Relaxed structures: Fm-3m NiO(100) on Pnma LaYO3(100)

3 cells of NiO(100) on 1 of LaYO3(100), with [01-1] along [001]; the film is strained by +0.1% and −3.7% in the plane and +1.1% along its normal. The learned potential PET-MAD placed the film on the substrate, for up to three pairs of terminations. DFT then relaxed up to 6 Å on each side of the interface, with the rest of the substrate held and the rest of the film rigid, and the same atoms of each slab alone.

The interface (12 La, 54 Ni, 90 O and 12 Y atoms), relaxed in r2SCAN+rVV10:
168
Lattice="5.8676 0 0 0 8.4871 0 0 0 50.4" pbc="T T F"
O 5.118 0.135 7.159
O 5.119 4.106 7.161
O 2.282 2.12 7.626
La 5.817 6.365 7.81
Y 3.102 0.098 8.02
Y 3.101 4.144 8.021
La 0.062 2.122 8.113
O 3.574 6.364 8.231
O 1.266 4.877 9.183
O 1.265 7.856 9.18
O 4.008 0.545 9.892
O 4.009 3.692 9.892
O 0.772 2.121 10.57
La 2.799 6.365 10.656
Y 0.029 0.01 10.974
Y 0.031 4.232 10.975
La 3.021 2.121 11.335
O 5.147 6.366 11.275
O 1.808 4.83 12.178
O 1.808 7.901 12.178
O 4.741 0.587 12.859
O 4.741 3.657 12.859
O 2.17 2.122 13.674
La 0.093 6.365 13.735
Y 2.934 0 14.037
Y 2.934 4.244 14.037
La 5.774 2.122 14.34
O 3.697 6.365 14.401
O 1.126 4.83 15.216
O 1.126 7.901 15.216
O 4.06 0.587 15.897
O 4.06 3.657 15.897
O 0.764 2.122 16.711
La 2.841 6.365 16.773
Y 0 0 17.075
Y 0 4.244 17.075
La 3.027 2.122 17.377
O 5.104 6.365 17.439
O 1.808 4.83 18.253
O 1.808 7.901 18.253
O 4.741 0.587 18.934
O 4.741 3.657 18.934
O 2.19 2.122 19.821
La 0.084 6.366 19.808
Y 2.946 0.007 20.143
Y 2.946 4.238 20.142
La 5.753 2.121 20.479
O 3.682 6.366 20.495
O 1.066 4.754 21.27
O 1.063 7.98 21.269
O 4.14 0.626 22.014
O 4.14 3.62 22.015
O 0.705 2.122 22.919
La 2.974 6.363 22.929
Y 0.123 4.318 23.179
Y 0.123 8.413 23.181
La 2.934 2.124 23.449
O 5.194 6.366 23.45
O 2.115 4.528 24.027
O 2.113 8.192 24.029
Ni 1.918 4.908 26.005
Ni 1.918 7.785 26.002
O 0.392 0.691 26.153
O 3.388 0.744 26.223
O 0.393 3.512 26.154
O 3.387 3.457 26.215
Ni 4.823 4.962 26.248
O 0.433 6.344 26.238
O 3.384 6.345 26.198
Ni 4.824 7.727 26.245
Ni 1.855 2.1 26.324
Ni 4.86 2.101 26.29
Ni 0.425 0.668 28.295
Ni 3.353 0.68 28.303
O 1.874 2.101 28.329
O 4.829 2.101 28.332
Ni 0.426 3.534 28.295
Ni 3.353 3.521 28.301
O 1.893 4.918 28.292
O 4.819 4.928 28.301
Ni 0.451 6.344 28.264
Ni 3.333 6.345 28.272
O 1.893 7.77 28.293
O 4.82 7.76 28.301
O 0.414 0.686 30.404
O 3.349 0.688 30.407
Ni 1.881 2.101 30.415
Ni 4.817 2.101 30.41
O 0.414 3.516 30.404
O 3.349 3.514 30.406
Ni 1.882 4.933 30.392
Ni 4.816 4.934 30.399
O 0.412 6.344 30.399
O 3.352 6.344 30.397
Ni 1.881 7.756 30.393
Ni 4.816 7.755 30.399
Ni 0.407 0.687 32.499
Ni 3.341 0.687 32.499
O 1.874 2.101 32.499
O 4.808 2.101 32.499
Ni 0.407 3.516 32.499
Ni 3.341 3.516 32.499
O 1.874 4.93 32.499
O 4.808 4.93 32.499
Ni 0.407 6.345 32.499
Ni 3.341 6.345 32.499
O 1.874 7.759 32.499
O 4.808 7.759 32.499
O 0.402 0.687 34.597
O 3.336 0.687 34.597
Ni 1.869 2.101 34.597
Ni 4.803 2.101 34.597
O 0.402 3.516 34.597
O 3.336 3.516 34.597
Ni 1.869 4.93 34.597
Ni 4.803 4.93 34.597
O 0.402 6.345 34.597
O 3.336 6.345 34.597
Ni 1.869 7.759 34.597
Ni 4.803 7.759 34.597
Ni 0.397 0.687 36.694
Ni 3.331 0.687 36.694
O 1.864 2.101 36.694
O 4.797 2.101 36.694
Ni 0.397 3.516 36.694
Ni 3.331 3.516 36.694
O 1.864 4.93 36.694
O 4.797 4.93 36.694
Ni 0.397 6.345 36.694
Ni 3.331 6.345 36.694
O 1.864 7.759 36.694
O 4.797 7.759 36.694
O 0.396 0.687 38.805
O 3.33 0.687 38.805
Ni 1.863 2.101 38.825
Ni 4.796 2.101 38.825
O 0.396 3.516 38.805
O 3.33 3.516 38.805
Ni 1.863 4.93 38.825
Ni 4.796 4.93 38.825
O 0.396 6.345 38.805
O 3.33 6.345 38.805
Ni 1.863 7.759 38.825
Ni 4.796 7.759 38.825
Ni 0.394 0.687 40.948
Ni 3.328 0.687 40.948
O 1.862 2.101 40.927
O 4.795 2.101 40.928
Ni 0.394 3.516 40.948
Ni 3.328 3.516 40.948
O 1.862 4.93 40.927
O 4.795 4.93 40.928
Ni 0.394 6.345 40.948
Ni 3.328 6.345 40.948
O 1.862 7.759 40.927
O 4.795 7.759 40.928
O 0.395 0.687 43.077
O 3.329 0.687 43.078
Ni 1.861 2.102 43.068
Ni 4.795 2.102 43.068
O 0.395 3.516 43.077
O 3.329 3.516 43.078
Ni 1.861 4.931 43.068
Ni 4.795 4.931 43.068
O 0.395 6.345 43.077
O 3.329 6.345 43.078
Ni 1.861 7.76 43.068
Ni 4.795 7.76 43.068

The strained slab of Fm-3m NiO(100) alone (54 Ni and 54 O atoms), relaxed in r2SCAN+rVV10:
108
Lattice="5.8676 0 0 0 8.4871 0 0 0 30.24" pbc="T T F"
O 0.435 0.686 6.718
O 3.369 0.686 6.719
Ni 1.905 2.101 6.732
Ni 4.839 2.101 6.732
O 0.435 3.515 6.719
O 3.369 3.516 6.718
Ni 1.905 4.93 6.732
Ni 4.839 4.93 6.732
O 0.435 6.345 6.719
O 3.369 6.345 6.719
Ni 1.905 7.759 6.732
Ni 4.839 7.759 6.732
Ni 0.426 0.686 8.793
Ni 3.36 0.686 8.793
O 1.892 2.101 8.808
O 4.825 2.101 8.808
Ni 0.426 3.515 8.793
Ni 3.36 3.515 8.793
O 1.892 4.93 8.808
O 4.825 4.93 8.808
Ni 0.426 6.344 8.793
Ni 3.36 6.344 8.793
O 1.892 7.759 8.808
O 4.825 7.759 8.808
O 0.427 0.686 10.915
O 3.36 0.686 10.914
Ni 1.893 2.101 10.91
Ni 4.827 2.101 10.91
O 0.427 3.515 10.914
O 3.36 3.516 10.914
Ni 1.893 4.93 10.91
Ni 4.827 4.93 10.91
O 0.427 6.345 10.915
O 3.36 6.345 10.915
Ni 1.893 7.759 10.91
Ni 4.827 7.759 10.91
Ni 0.427 0.687 13.022
Ni 3.361 0.687 13.022
O 1.894 2.102 13.022
O 4.828 2.102 13.022
Ni 0.427 3.516 13.022
Ni 3.361 3.516 13.022
O 1.894 4.931 13.022
O 4.828 4.931 13.022
Ni 0.427 6.345 13.022
Ni 3.361 6.345 13.022
O 1.894 7.76 13.022
O 4.828 7.76 13.022
O 0.422 0.687 15.12
O 3.356 0.687 15.12
Ni 1.889 2.102 15.12
Ni 4.823 2.102 15.12
O 0.422 3.516 15.12
O 3.356 3.516 15.12
Ni 1.889 4.931 15.12
Ni 4.823 4.931 15.12
O 0.422 6.345 15.12
O 3.356 6.345 15.12
Ni 1.889 7.76 15.12
Ni 4.823 7.76 15.12
Ni 0.417 0.687 17.218
Ni 3.351 0.687 17.218
O 1.884 2.102 17.218
O 4.818 2.102 17.218
Ni 0.417 3.516 17.218
Ni 3.351 3.516 17.218
O 1.884 4.931 17.218
O 4.818 4.931 17.218
Ni 0.417 6.345 17.218
Ni 3.351 6.345 17.218
O 1.884 7.76 17.218
O 4.818 7.76 17.218
O 0.417 0.687 19.328
O 3.35 0.687 19.329
Ni 1.883 2.102 19.348
Ni 4.817 2.102 19.348
O 0.417 3.516 19.328
O 3.35 3.516 19.329
Ni 1.883 4.931 19.348
Ni 4.817 4.931 19.348
O 0.417 6.345 19.328
O 3.35 6.345 19.329
Ni 1.883 7.76 19.348
Ni 4.817 7.76 19.348
Ni 0.415 0.687 21.471
Ni 3.349 0.687 21.471
O 1.882 2.102 21.451
O 4.816 2.102 21.452
Ni 0.415 3.516 21.471
Ni 3.349 3.516 21.471
O 1.882 4.931 21.451
O 4.816 4.931 21.452
Ni 0.415 6.345 21.471
Ni 3.349 6.345 21.471
O 1.882 7.76 21.451
O 4.816 7.76 21.452
O 0.415 0.687 23.601
O 3.349 0.687 23.601
Ni 1.882 2.102 23.591
Ni 4.816 2.102 23.592
O 0.415 3.516 23.601
O 3.349 3.516 23.601
Ni 1.882 4.931 23.591
Ni 4.816 4.931 23.592
O 0.415 6.345 23.601
O 3.349 6.345 23.601
Ni 1.882 7.76 23.591
Ni 4.816 7.76 23.592
